Relaxed structures from a DFT study of these cases:
- an O vacancy near the interface of amorphous SiO2 on amorphous InGaZnO4
- an O vacancy with added 2 H near the interface of amorphous SiO2 on amorphous InGaZnO4

They can include metastable forms and reference structures, such as a clean host or a free molecule. Learned potentials proposed many of the starting structures, and made any amorphous part.

A periodic cell (Ga20H2In20O149Si35Zn20), relaxed in r2SCAN:
246
Lattice="11 0 0 0 11 0 0 0 26.3236" pbc="T T T"
O 4.805 10.326 0.013
O 6.923 4.553 0.069
Si 9.327 10.044 0.096
O 7.639 9.985 0.17
O 9.822 0.528 0.264
O 6.791 1.898 0.438
O 1.562 7.508 0.499
Zn 8.924 2.12 0.565
O 4.675 3.739 0.594
Zn 0.493 5.803 0.601
O 2.181 2.544 0.733
Ga 6.31 0.169 0.751
O 2.163 10.487 0.802
In 5.43 5.817 0.981
O 9.599 6.052 1.002
O 6.717 7.458 1.138
O 10.005 9.063 1.216
Ga 0.902 8.723 1.941
Zn 3.016 3.915 2.002
In 8.681 7.555 1.994
O 9.112 3.216 2.128
In 1.923 1.029 2.207
O 1.096 4.765 2.208
O 6.062 10.814 2.506
O 4.302 5.42 2.703
Zn 4.611 9.411 2.7
O 2.664 8.477 2.845
Ga 10.727 3.63 2.865
O 10.922 7.491 3.115
O 0.733 10.289 3.137
O 6.049 2.894 3.191
O 3.517 10.953 3.342
O 0.499 2.05 3.371
Zn 7.897 2.479 3.401
O 3.187 2.563 3.449
Zn 3.659 7.022 3.737
O 8.168 8.576 3.741
Ga 5.579 4.554 3.818
O 7.045 5.679 3.897
Zn 0.796 5.933 3.929
Zn 7.401 10.319 3.894
In 5.038 1.261 4.007
O 8.565 0.859 4.234
O 5.128 8.252 4.214
Ga 2.238 9.876 4.165
O 10.371 4.545 4.497
In 10.644 0.631 4.685
Zn 6.826 7.438 4.863
In 9.967 8.205 4.86
O 2.417 6.184 4.958
Ga 2.546 2.256 5.162
O 6.15 10.955 5.296
O 1.769 0.6 5.418
In 8.423 4.954 5.354
O 4.797 4.657 5.487
O 7.265 3.202 5.68
O 2.706 9.051 5.715
O 10.68 9.853 5.807
O 4.257 1.957 5.947
O 8.612 6.965 5.934
Zn 5 9.379 5.919
O 0.222 7.004 6.148
O 1.844 3.601 6.25
O 10.074 1.878 6.338
Zn 10.857 3.665 6.33
Ga 3.145 4.989 6.277
In 7.879 1.247 6.374
Ga 1.938 7.558 6.496
Ga 5.632 3.525 6.763
O 6.176 7.972 6.836
O 9.413 4.755 7.317
In 2.005 10.523 7.261
O 3.187 6.465 7.414
O 8.173 10.455 7.4
Ga 9.99 6.62 7.525
Ga 4.514 1.011 7.644
O 4.259 10.193 7.586
O 6.128 1.861 7.713
Zn 10.033 9.839 7.656
Ga 7.508 8.778 7.83
O 3.952 3.959 7.917
O 6.462 4.895 7.853
Zn 5.28 6.633 7.98
O 1.611 8.62 8.177
O 2.789 1.286 8.331
Zn 10.362 1.673 8.333
O 9.209 8.121 8.356
O 0.335 0.013 8.471
Ga 2.413 3.076 8.537
O 8.474 2.19 8.556
Ga 7.966 4.025 8.608
O 0.572 3.233 8.786
O 0.38 6.13 8.781
In 2.27 6.962 9.392
Ga 6.848 1.459 9.533
O 4.378 7.647 9.465
O 6.829 9.088 9.542
Ga 10.797 4.655 9.689
In 4.771 9.638 9.702
O 5.096 0.707 9.819
Zn 4.936 4.272 9.782
O 8.954 4.913 9.931
Zn 0.943 9.647 9.936
O 6.635 3.267 10.098
O 3.201 3.112 10.318
O 3.447 5.649 10.63
O 6.221 5.956 10.679
O 2.831 10.12 10.719
In 8.398 9.425 10.807
O 10.271 10.261 10.765
In 3.147 1.142 10.857
O 7.707 0.718 11.088
O 1.383 8.014 11.102
Ga 7.965 5.884 11.176
Ga 4.754 6.86 11.239
O 0.587 4.97 11.343
O 9.8 2.577 11.392
Ga 10.477 0.877 11.623
Zn 2.459 4.306 11.632
O 8.997 7.33 11.641
O 1.226 1.454 11.845
In 7.782 2.77 11.873
O 4.761 8.592 12.013
In 0.167 6.886 12.343
Zn 10.724 3.79 12.632
O 7.795 4.746 12.642
In 2.682 8.972 12.64
O 7.518 9.409 12.748
O 5.733 2.708 12.861
O 3.595 1.146 13.007
Zn 7.878 0.269 13.249
O 4.516 6.007 13.156
O 9.926 0.056 13.299
O 2.122 7.024 13.535
Zn 8.514 7.913 13.538
Ga 5.766 9.197 13.504
O 2.51 4.322 13.55
In 5.986 4.625 13.617
O 5.922 0.153 13.722
Si 5.019 1.494 13.692
O 10.326 5.473 13.667
O 10.404 8.393 13.665
O 1.351 10.22 13.786
In 1.666 1.458 13.899
O 8.211 2.071 13.976
Si 3.076 5.78 13.962
O 10.862 2.609 14.14
Si 10.78 9.899 14.081
O 6.681 7.767 14.484
O 4.089 9.214 14.488
Si 9.45 2.495 14.941
O 4.694 2.122 15.162
Si 9.814 5.399 15.184
O 8.697 6.584 15.43
O 9.128 3.983 15.527
O 6.352 5.256 15.491
O 3.457 5.778 15.588
Si 7.061 6.673 15.628
O 10.343 10.028 15.646
O 1.788 1.653 15.891
Si 4.047 9.543 16.069
O 9.626 1.51 16.214
O 0.078 5.643 16.161
O 5.364 10.412 16.422
O 2.702 10.258 16.574
O 7.894 10.616 16.556
Si 9.478 10.962 16.627
Si 4.82 2.262 16.764
Si 3.572 5.081 17.013
O 4.241 8.209 16.975
Si 2.348 0.774 17.082
O 4.514 3.806 17.123
O 6.732 7.241 17.121
O 6.297 1.729 17.197
Si 6.535 0.117 17.266
O 3.755 1.404 17.613
O 2.126 4.888 17.679
Si 0.59 5.472 17.66
Si 5.362 7.538 17.881
O 9.97 10.69 18.135
O 4.489 6.084 18.171
O 0.627 6.956 18.311
O 1.368 0.745 18.363
O 10.61 4.505 18.504
O 6.496 10.666 18.818
Si 10.929 0.596 19.066
H 4.604 5.759 19.119
O 10.147 1.999 19.248
O 5.761 8.178 19.296
H 5.51 3.241 19.587
O 2.649 8.15 19.593
Si 1.258 7.319 19.742
Si 10.368 3.504 19.754
Si 5.883 9.699 19.944
O 4.344 10.04 20.321
O 3.162 3.722 20.451
O 1.623 5.927 20.464
O 0.135 10.892 20.494
O 0.249 8.238 20.605
O 0.676 3.48 20.683
Si 4.748 3.784 20.709
O 9.123 4.005 20.673
O 5.01 5.434 20.72
Si 3.337 8.904 20.867
Si 1.863 4.458 21.082
O 6.734 9.79 21.286
Si 0.586 9.635 21.385
O 4.084 7.754 21.743
O 2.178 9.639 21.702
Si 4.977 6.445 22.037
O 5.102 3.066 22.09
Si 8.883 3.912 22.28
O 6.502 6.856 22.273
O 7.649 2.922 22.571
O 1.983 4.683 22.664
O 8.858 7.995 22.801
O 10.839 9.704 22.786
Si 6.777 10.34 22.836
O 6.09 0.807 22.941
O 8.55 5.371 22.928
O 10.244 3.438 22.993
Si 6.205 2.405 23.081
O 8.361 10.564 23.139
Si 7.833 6.814 23.174
O 4.386 5.577 23.276
Si 9.419 9.384 23.449
O 6.113 9.278 23.821
Si 2.943 5.083 23.897
O 5.86 2.907 24.569
Si 10.621 3.471 24.581
O 2.396 6.401 24.667
O 0.794 2.385 24.812
O 3.018 3.737 24.798
O 7.522 6.835 24.765
O 9.65 9.257 25.026
O 3.045 0.964 25.111
O 2.868 9.116 25.069
O 10.951 4.963 25.16
O 9.177 3.195 25.306
Si 2.294 2.4 25.446
In 8.725 5.279 25.684
Si 2.773 7.605 25.708
In 6.209 8.444 25.673
Si 3.198 10.511 25.889
Si 6.002 3.219 26.161
O 4.319 7.282 26.194

A periodic cell (Ga20H2In20O149Si35Zn20, charge +4), relaxed in r2SCAN:
246
Lattice="11 0 0 0 11 0 0 0 26.3236" pbc="T T T"
O 4.85 10.31 0.02
Si 9.397 10.086 0.114
O 7.705 10 0.218
O 9.873 0.557 0.417
O 6.776 1.9 0.378
O 1.649 7.443 0.489
Zn 8.929 2.129 0.614
O 4.652 3.764 0.554
O 2.176 2.519 0.72
Zn 0.55 5.773 0.658
Ga 6.336 0.171 0.766
O 2.197 10.458 0.808
In 5.476 5.819 1.023
O 9.661 5.998 1.092
O 10.093 9.021 1.146
O 6.781 7.437 1.169
Ga 0.953 8.708 1.932
Zn 3.004 3.895 2.017
In 8.758 7.576 1.974
In 1.898 1.006 2.204
O 9.07 3.244 2.161
O 1.105 4.729 2.253
O 6.056 10.811 2.51
O 4.307 5.408 2.7
Zn 4.607 9.411 2.729
O 2.694 8.463 2.844
Ga 10.707 3.614 2.885
O 10.945 7.484 3.109
O 0.735 10.261 3.131
O 6.016 2.865 3.163
O 0.465 2.02 3.355
O 3.154 2.541 3.447
Zn 7.867 2.478 3.436
O 3.508 10.943 3.352
O 8.194 8.589 3.697
Ga 5.559 4.516 3.824
Zn 3.658 7.005 3.762
O 7.015 5.643 3.884
Zn 7.403 10.311 3.881
In 5.022 1.242 4.016
Zn 0.768 5.912 3.973
O 8.55 0.855 4.238
O 5.138 8.235 4.229
Ga 2.23 9.871 4.175
O 10.353 4.511 4.516
In 10.626 0.621 4.686
Zn 6.847 7.431 4.835
In 9.971 8.203 4.841
O 2.413 6.153 4.963
Ga 2.523 2.216 5.163
In 8.402 4.935 5.335
O 6.157 10.935 5.287
O 1.738 0.563 5.409
O 4.763 4.623 5.48
O 7.241 3.184 5.638
O 2.671 9.024 5.711
O 8.597 6.948 5.842
O 10.617 9.852 5.809
O 4.229 1.919 5.931
Zn 5.021 9.367 5.936
O 0.216 6.987 6.11
O 1.808 3.563 6.25
Ga 3.114 4.949 6.278
In 7.868 1.228 6.375
O 10.049 1.827 6.361
Zn 10.812 3.617 6.379
Ga 1.929 7.529 6.501
Ga 5.594 3.493 6.743
O 6.191 7.966 6.852
O 9.375 4.761 7.277
In 1.947 10.475 7.262
O 3.197 6.438 7.409
Ga 9.992 6.592 7.49
O 8.112 10.466 7.485
O 4.24 10.141 7.582
Ga 4.46 0.967 7.663
O 6.082 1.842 7.652
Zn 9.979 9.821 7.66
O 6.408 4.896 7.825
O 3.894 3.895 7.893
Zn 5.238 6.608 7.904
Ga 7.486 8.763 7.899
O 2.703 1.241 8.24
O 1.607 8.576 8.173
O 9.201 8.081 8.28
Zn 10.284 1.617 8.393
O 8.415 2.232 8.509
Ga 2.318 3.011 8.46
O 0.281 10.957 8.5
Ga 7.897 4.042 8.608
O 0.485 3.213 8.729
O 0.422 6.083 8.71
Ga 6.769 1.489 9.435
In 2.281 6.942 9.388
O 4.439 7.575 9.486
Ga 10.773 4.659 9.647
O 6.825 9.008 9.624
O 4.989 0.719 9.717
In 4.756 9.611 9.713
Zn 4.769 4.086 9.771
O 8.933 4.986 9.833
Zn 0.896 9.623 9.99
O 6.551 3.286 10.078
O 3.056 3.06 10.261
O 3.463 5.566 10.602
O 2.818 10.09 10.705
O 7.544 0.642 10.896
In 3.09 1.107 10.896
In 8.32 9.607 10.91
O 10.266 10.276 10.872
O 1.408 7.964 11.09
Ga 8.108 5.855 11.228
O 0.445 4.958 11.349
O 6.276 5.917 11.273
Ga 4.707 6.833 11.266
O 9.71 2.453 11.364
Zn 2.298 4.291 11.559
O 9.027 7.364 11.656
Ga 10.534 0.863 11.798
O 1.236 1.533 11.895
In 7.708 2.5 11.906
O 4.735 8.583 12.005
In 0.161 6.912 12.387
Zn 10.274 3.91 12.582
O 8.068 4.525 12.564
In 2.674 8.932 12.689
O 5.767 2.755 12.851
O 7.538 9.471 12.887
O 3.602 1.275 12.986
In 6.085 4.793 13.19
O 4.403 5.951 13.173
O 9.925 0.046 13.427
O 2.432 4.204 13.506
O 2.064 6.923 13.531
Zn 8.552 7.926 13.54
Ga 5.748 9.195 13.49
O 5.9 0.179 13.673
Si 5.034 1.543 13.682
O 10.225 5.576 13.715
O 10.409 8.399 13.731
O 1.394 10.178 13.72
Zn 7.918 0.15 13.844
In 1.776 2.041 13.873
Si 2.998 5.673 13.995
O 8.178 2.039 14.093
O 10.768 2.73 14.059
Si 10.87 9.896 14.138
O 6.705 7.602 14.367
O 4.13 9.153 14.501
Si 9.454 2.534 14.988
O 4.731 2.116 15.167
O 6.43 5.183 15.301
Si 9.817 5.424 15.256
O 9.113 4.009 15.595
O 3.375 5.645 15.589
O 8.69 6.575 15.622
Si 7.072 6.686 15.646
O 10.479 10.031 15.722
O 1.8 1.861 15.859
H 5.992 4.651 15.999
O 0.153 5.617 16.133
Si 4.05 9.603 16.065
O 9.736 1.53 16.226
O 5.411 10.444 16.342
O 2.726 10.426 16.438
O 7.949 10.675 16.387
Si 9.555 10.979 16.625
Si 4.862 2.272 16.767
Si 2.334 0.907 17.002
O 4.697 3.869 17.032
Si 3.577 5.07 17.087
O 6.526 7.16 17.064
O 4.162 8.364 17.086
Si 6.592 0.093 17.205
O 6.321 1.703 17.234
O 3.729 1.516 17.619
Si 0.654 5.439 17.636
O 2.119 4.709 17.701
Si 5.169 7.437 17.917
O 4.33 6.077 18.119
O 1.307 0.81 18.247
O 0.773 6.942 18.243
O 9.904 10.723 18.174
O 10.562 4.598 18.487
O 6.617 10.533 18.727
Si 10.904 0.677 19.02
O 10.086 2.066 19.178
O 5.728 8.084 19.314
O 2.72 8.136 19.61
Si 10.317 3.558 19.687
Si 1.27 7.406 19.686
Si 5.946 9.617 19.865
O 4.429 10.078 20.267
O 0.272 8.429 20.433
O 0.189 0.073 20.483
O 0.652 3.505 20.604
O 1.456 6.066 20.585
O 3.129 3.972 20.727
O 9.117 4.062 20.668
O 5.384 5.473 20.835
Si 3.381 8.982 20.817
Si 1.653 4.593 21.143
O 6.752 9.695 21.257
Si 0.633 9.766 21.297
Si 4.455 4.338 21.473
H 4.653 2.083 21.554
O 2.231 9.746 21.625
O 4.127 7.842 21.78
O 5.109 2.86 21.932
Si 5.125 6.64 21.978
Si 8.917 3.983 22.265
O 7.62 3.036 22.55
O 6.489 6.945 22.657
O 10.92 9.763 22.721
O 6.138 0.781 22.846
O 1.678 4.723 22.753
O 8.933 8.064 22.823
Si 6.857 10.288 22.778
O 4.208 5.28 22.876
O 8.594 5.431 22.926
O 10.225 3.431 23.007
O 8.425 10.624 23.028
Si 6.349 2.32 23.147
Si 7.979 6.878 23.305
Si 9.511 9.483 23.406
Si 2.744 5.013 23.904
O 6.226 9.335 23.878
O 5.808 2.905 24.517
Si 10.632 3.429 24.591
O 2.592 6.421 24.609
O 2.987 3.661 24.724
O 0.777 2.307 24.792
O 7.77 6.904 24.904
O 9.727 9.438 24.985
O 3.073 0.93 25.107
O 2.931 9.095 25.074
O 0.038 4.892 25.207
O 9.183 3.178 25.325
Si 2.267 2.326 25.444
Si 2.87 7.601 25.727
In 6.311 8.463 25.719
In 8.785 5.233 25.788
Si 3.242 10.486 25.901
Si 5.977 3.225 26.146
O 4.417 7.283 26.203
O 6.899 4.564 26.317

A periodic cell (Ga20H2In20O149Si35Zn20, charge +4), relaxed in r2SCAN:
246
Lattice="11 0 0 0 11 0 0 0 26.3236" pbc="T T T"
O 7.595 9.993 0.123
Si 9.286 10.179 0.192
O 6.589 1.887 0.319
O 4.502 3.792 0.525
O 1.555 7.388 0.528
Zn 8.717 2.244 0.648
Zn 0.424 5.714 0.628
Ga 6.215 0.136 0.714
O 9.617 0.627 0.715
O 2.059 2.389 0.757
O 2.089 10.327 0.837
O 9.537 6.042 0.925
In 5.398 5.831 1.03
O 6.779 7.389 1.004
O 9.999 9.039 1.124
In 8.701 7.57 1.941
Ga 0.915 8.688 1.913
Zn 2.933 3.84 1.998
In 1.826 0.929 2.245
O 8.984 3.3 2.221
O 1.033 4.688 2.217
O 5.984 10.765 2.463
O 4.263 5.381 2.707
Zn 4.549 9.37 2.746
Ga 10.657 3.573 2.902
O 2.641 8.416 2.872
O 5.968 2.833 3.144
O 10.874 7.437 3.063
O 0.679 10.209 3.155
O 0.414 1.988 3.385
O 3.104 2.505 3.449
O 3.449 10.901 3.353
Zn 7.823 2.476 3.508
O 8.14 8.567 3.665
Ga 5.528 4.487 3.813
Zn 3.619 6.964 3.784
Zn 7.358 10.299 3.844
O 6.983 5.619 3.87
In 4.972 1.212 4
Zn 0.742 5.89 3.95
O 5.104 8.19 4.222
Ga 2.181 9.822 4.2
O 8.508 0.823 4.257
O 10.343 4.497 4.527
In 10.584 0.585 4.703
Zn 6.817 7.404 4.829
In 9.931 8.171 4.813
O 2.372 6.108 4.975
Ga 2.495 2.178 5.175
In 8.384 4.929 5.332
O 6.108 10.895 5.255
O 1.71 0.521 5.42
O 4.744 4.59 5.476
O 7.237 3.159 5.604
O 2.66 8.986 5.729
O 8.561 6.94 5.825
O 10.583 9.808 5.796
O 4.208 1.881 5.928
Zn 4.999 9.333 5.934
O 0.192 6.985 6.11
O 1.798 3.526 6.267
Ga 3.101 4.915 6.287
In 7.859 1.204 6.379
O 10.034 1.806 6.367
Zn 10.802 3.596 6.379
Ga 1.909 7.495 6.524
Ga 5.588 3.475 6.741
O 6.175 7.941 6.849
O 9.373 4.751 7.269
In 1.958 10.445 7.28
O 3.2 6.412 7.411
Ga 10.008 6.566 7.508
O 8.107 10.437 7.473
O 6.083 1.822 7.634
O 4.244 10.107 7.593
Ga 4.467 0.934 7.658
Zn 9.979 9.792 7.651
O 6.428 4.878 7.791
O 3.9 3.869 7.897
Zn 5.248 6.574 7.914
Ga 7.486 8.73 7.88
O 2.714 1.208 8.248
O 1.622 8.544 8.2
O 9.201 8.053 8.278
Zn 10.286 1.592 8.399
O 8.416 2.22 8.5
Ga 2.324 2.976 8.468
O 0.278 10.925 8.494
Ga 7.907 4.036 8.609
O 0.491 3.182 8.733
O 0.451 6.051 8.707
Ga 6.779 1.479 9.426
In 2.327 6.902 9.407
O 4.485 7.521 9.522
O 6.85 8.987 9.612
O 5.016 0.689 9.707
Ga 10.796 4.632 9.655
In 4.785 9.568 9.722
Zn 4.771 4.052 9.801
O 8.955 4.974 9.829
Zn 0.93 9.584 9.996
O 6.564 3.281 10.06
O 3.069 3.024 10.264
O 3.512 5.524 10.629
O 2.864 10.054 10.713
O 7.575 0.644 10.88
In 3.143 1.073 10.911
In 8.357 9.607 10.867
O 10.311 10.248 10.885
O 1.459 7.928 11.099
O 0.482 4.929 11.347
Ga 8.169 5.833 11.263
Ga 4.768 6.772 11.329
O 9.759 2.415 11.357
O 6.354 5.902 11.395
Zn 2.328 4.255 11.575
O 9.098 7.338 11.685
Ga 10.591 0.839 11.804
O 1.296 1.492 11.905
In 7.747 2.51 11.882
O 4.794 8.55 12.037
In 0.206 6.885 12.393
Zn 10.3 3.888 12.589
O 8.188 4.484 12.57
In 2.738 8.877 12.693
O 7.594 9.488 12.829
O 5.849 2.773 12.876
O 3.676 1.295 12.996
O 4.46 5.908 13.205
O 10.012 0.028 13.447
In 6.222 4.795 13.383
O 2.473 4.177 13.522
O 2.119 6.894 13.544
Ga 5.83 9.173 13.518
Zn 8.623 7.976 13.551
O 5.951 0.175 13.677
Si 5.111 1.56 13.693
O 10.353 5.54 13.745
O 10.492 8.387 13.743
O 1.491 10.153 13.725
Zn 7.987 0.155 13.786
In 1.844 2.027 13.873
Si 3.052 5.642 14
O 8.257 2.029 14.11
O 10.845 2.7 14.053
Si 10.966 9.878 14.142
O 6.864 7.781 14.511
O 4.208 9.031 14.554
Si 9.537 2.523 14.994
O 4.812 2.148 15.183
O 6.475 5.271 15.346
Si 9.927 5.418 15.279
O 9.245 3.995 15.629
O 3.365 5.604 15.626
O 8.83 6.579 15.647
Si 7.192 6.655 15.655
O 10.607 10.017 15.738
O 1.926 1.793 15.861
Si 4.155 9.566 16.076
O 9.843 1.517 16.231
O 0.288 5.611 16.157
O 5.484 10.481 16.231
O 8.053 10.672 16.319
O 2.789 10.309 16.46
Si 9.655 10.966 16.604
Si 4.92 2.244 16.783
Si 2.434 0.814 16.99
Si 6.681 0.09 17.084
Si 3.661 5.061 17.097
O 6.398 1.683 17.245
O 4.579 3.755 17.228
O 6.767 7.206 17.15
O 4.399 8.457 17.258
O 3.849 1.357 17.614
Si 0.695 5.517 17.685
O 2.223 4.894 17.917
Si 5.37 7.373 17.879
O 4.499 6.061 18.11
O 1.398 0.756 18.235
O 9.97 10.715 18.172
O 0.661 7.016 18.315
O 10.608 4.636 18.495
O 6.698 10.382 18.563
Si 10.979 0.692 18.978
O 10.169 2.09 19.077
O 5.888 7.951 19.509
Si 10.345 3.555 19.645
H 3.092 4.562 19.673
O 2.651 8.004 19.706
Si 1.11 7.492 19.767
Si 5.946 9.741 19.783
O 4.371 10.034 19.942
O 0.271 0.232 20.496
O 0.222 8.633 20.457
O 0.696 3.534 20.579
O 9.124 3.998 20.62
O 3.082 4.45 20.664
Si 3.394 8.997 20.741
O 5.404 5.6 20.827
O 1.065 6.189 20.758
H 4.863 2.357 21.146
Si 5.68 7.198 21.058
O 6.67 9.922 21.178
Si 1.423 4.744 21.268
Si 0.688 9.934 21.329
Si 4.457 4.619 21.632
O 4.391 7.994 21.608
O 2.307 9.815 21.578
O 5.043 3.036 21.817
O 6.994 7.269 21.914
Si 8.894 4.02 22.218
O 7.493 3.251 22.54
Si 6.855 10.409 22.746
O 6.154 0.908 22.792
O 1.591 4.66 22.825
O 8.754 5.537 22.767
O 0.01 9.991 22.765
O 8.439 10.664 22.93
O 10.127 3.356 22.996
O 9.208 8.139 23.006
Si 6.248 2.455 23.105
O 4.081 5.064 23.09
Si 8.098 6.991 23.079
Si 9.604 9.656 23.455
O 6.22 9.381 23.764
Si 2.687 4.867 24.001
O 5.649 2.964 24.471
Si 10.459 3.366 24.612
O 7.49 6.843 24.575
O 2.465 6.251 24.744
O 2.776 3.484 24.781
O 0.536 2.191 24.888
O 9.788 9.799 25.021
O 2.84 0.791 25.098
O 2.792 8.986 25.056
O 10.889 4.828 25.185
O 8.971 3.177 25.28
Si 2.053 2.18 25.485
In 6.207 8.441 25.6
In 8.599 5.293 25.653
Si 2.767 7.507 25.755
Si 3.099 10.371 25.894
Si 5.818 3.236 26.116
O 4.333 7.271 26.209
O 6.777 4.549 26.306
O 4.734 10.256 26.27

A periodic cell (Ga20H2In20O149Si35Zn20, charge +4), relaxed in r2SCAN:
246
Lattice="11 0 0 0 11 0 0 0 26.3236" pbc="T T T"
Si 9.374 10.085 0.107
O 4.818 10.307 0.067
O 7.684 9.997 0.231
O 6.766 1.905 0.349
O 9.852 0.561 0.375
O 1.64 7.448 0.487
Zn 8.905 2.132 0.585
O 4.651 3.76 0.561
Zn 0.546 5.774 0.649
O 2.154 2.521 0.726
Ga 6.322 0.185 0.758
O 2.158 10.45 0.808
In 5.474 5.805 1.018
O 9.659 6.002 1.083
O 10.084 9.037 1.148
O 6.782 7.424 1.166
Ga 0.954 8.724 1.92
Zn 3.015 3.893 2.01
In 8.761 7.58 1.972
O 9.081 3.236 2.143
In 1.9 1.008 2.208
O 1.11 4.732 2.244
O 6.066 10.827 2.51
O 4.314 5.407 2.704
Zn 4.615 9.417 2.709
O 2.696 8.465 2.836
Ga 10.713 3.614 2.874
O 10.95 7.488 3.099
O 0.737 10.264 3.137
O 6.031 2.865 3.166
O 3.513 10.943 3.342
O 0.476 2.027 3.362
O 3.167 2.54 3.445
Zn 7.88 2.473 3.419
O 8.198 8.584 3.699
Ga 5.57 4.516 3.822
Zn 3.664 7.009 3.753
O 7.027 5.644 3.886
Zn 7.412 10.31 3.872
In 5.033 1.24 4.01
Zn 0.783 5.916 3.955
O 8.562 0.853 4.231
O 5.145 8.24 4.211
Ga 2.24 9.866 4.169
O 10.361 4.517 4.505
In 10.637 0.617 4.681
Zn 6.852 7.429 4.827
In 9.982 8.198 4.837
O 2.424 6.152 4.959
Ga 2.538 2.212 5.16
In 8.412 4.936 5.336
O 6.168 10.931 5.284
O 1.752 0.56 5.408
O 4.777 4.616 5.479
O 7.255 3.183 5.644
O 2.683 9.02 5.706
O 10.624 9.85 5.805
O 4.244 1.909 5.931
O 8.612 6.949 5.851
Zn 5.029 9.36 5.922
O 0.231 6.991 6.111
O 1.827 3.558 6.249
O 10.063 1.831 6.349
Ga 3.13 4.947 6.272
In 7.881 1.225 6.362
Zn 10.831 3.62 6.356
Ga 1.946 7.524 6.499
Ga 5.608 3.487 6.745
O 6.2 7.954 6.833
O 9.398 4.756 7.273
In 1.971 10.471 7.256
O 3.216 6.434 7.403
Ga 10.011 6.592 7.49
O 8.124 10.465 7.479
O 6.102 1.83 7.65
O 4.26 10.123 7.58
Ga 4.489 0.947 7.654
Zn 9.995 9.826 7.654
O 6.432 4.892 7.815
O 3.917 3.892 7.892
Zn 5.263 6.595 7.907
Ga 7.504 8.752 7.867
O 2.737 1.228 8.25
O 1.638 8.571 8.179
O 9.22 8.084 8.283
Zn 10.312 1.62 8.37
O 8.44 2.22 8.505
Ga 2.345 3.001 8.456
O 0.305 10.958 8.486
Ga 7.922 4.035 8.591
O 0.514 3.206 8.727
O 0.44 6.081 8.709
Ga 6.803 1.457 9.426
In 2.314 6.921 9.387
O 4.476 7.536 9.503
Ga 10.791 4.651 9.64
O 6.847 8.989 9.593
O 5.032 0.684 9.719
In 4.781 9.575 9.712
Zn 4.79 4.073 9.783
O 8.948 4.975 9.829
Zn 0.93 9.594 9.963
O 6.574 3.269 10.051
O 3.085 3.039 10.258
O 3.483 5.539 10.599
O 2.847 10.068 10.699
O 10.301 10.246 10.845
O 7.596 0.634 10.908
In 3.125 1.085 10.871
In 8.367 9.551 10.854
O 1.43 7.946 11.083
Ga 8.132 5.835 11.242
O 0.469 4.942 11.338
O 6.309 5.883 11.346
Ga 4.733 6.782 11.306
O 9.75 2.444 11.352
Zn 2.317 4.268 11.551
Ga 10.566 0.846 11.744
O 9.055 7.344 11.669
In 7.732 2.552 11.839
O 1.271 1.502 11.876
O 4.752 8.553 12.012
In 0.173 6.896 12.376
Zn 10.306 3.891 12.583
O 8.147 4.505 12.567
In 2.692 8.911 12.673
O 5.811 2.762 12.829
O 7.554 9.453 12.805
O 3.64 1.276 12.977
O 4.408 5.912 13.171
In 6.163 4.794 13.336
O 9.962 0.047 13.386
O 2.43 4.178 13.502
O 2.074 6.91 13.52
Ga 5.783 9.161 13.488
Zn 7.946 0.178 13.601
Si 5.084 1.546 13.639
Zn 8.563 7.934 13.566
O 5.926 0.168 13.674
O 10.316 5.535 13.727
O 10.432 8.399 13.719
O 1.425 10.177 13.72
In 1.806 2.013 13.849
Si 3.001 5.653 13.975
O 8.194 2.023 14.088
O 10.809 2.684 14.071
Si 10.892 9.896 14.108
O 6.738 7.72 14.432
O 4.14 9.149 14.494
Si 9.476 2.515 14.966
O 4.806 2.152 15.138
Si 9.832 5.418 15.247
O 6.407 5.205 15.314
O 9.15 3.985 15.593
O 3.305 5.628 15.592
Si 7.06 6.627 15.617
O 8.713 6.577 15.551
O 10.492 10.05 15.696
O 1.957 1.837 15.853
Si 4.051 9.562 16.053
O 9.684 1.527 16.247
O 0.16 5.609 16.159
O 5.376 10.502 16.328
O 2.694 10.325 16.456
O 7.96 10.641 16.467
Si 9.574 10.962 16.627
Si 4.726 2.295 16.711
Si 2.363 0.821 16.998
H 7.095 2.293 16.967
Si 3.574 5.125 17.084
O 6.636 7.197 17.074
O 4.249 8.36 17.094
O 6.339 1.728 17.213
O 4.487 3.785 17.185
Si 6.588 10.973 17.22
O 3.818 1.339 17.608
Si 0.612 5.487 17.675
O 2.13 4.846 17.841
Si 5.277 7.427 17.905
O 4.408 6.079 18.097
O 1.333 0.828 18.24
O 9.956 10.708 18.171
O 0.63 6.986 18.294
O 10.539 4.605 18.505
O 6.541 10.573 18.763
Si 10.926 0.692 19.013
O 10.088 2.074 19.129
O 5.762 8.087 19.327
H 3.116 4.181 19.636
Si 10.288 3.551 19.688
Si 1.118 7.466 19.732
O 2.612 8.086 19.656
Si 5.875 9.619 19.899
O 4.334 10.043 20.193
O 0.155 8.537 20.436
O 0.201 0.16 20.501
O 0.665 3.506 20.576
O 3.095 4.199 20.621
O 9.096 4.017 20.675
O 1.206 6.137 20.694
O 5.336 5.536 20.809
Si 3.302 8.98 20.817
Si 1.489 4.68 21.212
O 6.651 9.726 21.292
Si 0.577 9.839 21.329
Si 4.529 4.34 21.515
O 2.171 9.751 21.641
O 4.079 7.879 21.785
O 5.087 2.952 21.937
Si 5.088 6.687 21.964
Si 8.851 3.94 22.279
O 7.606 2.959 22.57
O 6.45 6.979 22.65
O 10.851 9.834 22.739
O 1.722 4.646 22.772
O 4.157 5.334 22.849
O 8.915 8.051 22.805
Si 6.769 10.329 22.821
O 6.057 0.79 22.902
O 8.517 5.415 22.882
O 10.218 3.478 22.993
O 8.353 10.614 23.041
Si 6.194 2.366 23.054
Si 7.945 6.872 23.284
Si 9.444 9.484 23.409
Si 2.771 5.019 23.935
O 6.166 9.333 23.904
O 5.765 2.942 24.493
Si 10.635 3.458 24.581
O 2.57 6.439 24.595
O 0.784 2.334 24.77
O 2.995 3.682 24.766
O 7.75 6.897 24.885
O 9.672 9.404 24.985
O 3.058 0.932 25.126
O 2.922 9.1 25.078
O 0.053 4.921 25.184
O 9.195 3.206 25.321
Si 2.26 2.332 25.452
Si 2.862 7.607 25.729
In 6.301 8.457 25.729
In 8.767 5.244 25.787
Si 3.223 10.487 25.914
Si 5.959 3.226 26.103
O 4.405 7.27 26.201
O 6.889 4.562 26.305
